Relaxed crystal structures

OsSi4P4 (P1), relaxed in r2SCAN:
{"group": "P1", "cell": {"a": 4.963, "b": 5.638, "c": 6.191, "alpha": 85.63, "beta": 68.35, "gamma": 70.85}, "sites": [["Os", "1a", 0, 0, 0], ["Si", "1a", 0.2368, 0.3457, 0.4333], ["Si", "1a", 0.3625, 0.5955, 0.8812], ["Si", "1a", 0.6699, 0.777, 0.2286], ["Si", "1a", 0.8438, 0.9749, 0.689], ["P", "1a", 0.1604, 0.0169, 0.3198], ["P", "1a", 0.3417, 0.2285, 0.7589], ["P", "1a", 0.6211, 0.4119, 0.124], ["P", "1a", 0.7682, 0.6427, 0.5644]]}

ReOs3Si3P (R3), relaxed in r2SCAN:
{"group": "R3", "cell": {"a": 6.848, "c": 8.112}, "sites": [["Re", "3a", 0, 0, 0.127], ["Os", "9b", 0.0942, 0.6778, 0.3105], ["P", "3a", 0, 0, 0.8402], ["Si", "9b", 0.6085, 0.7244, 0.0639]]}
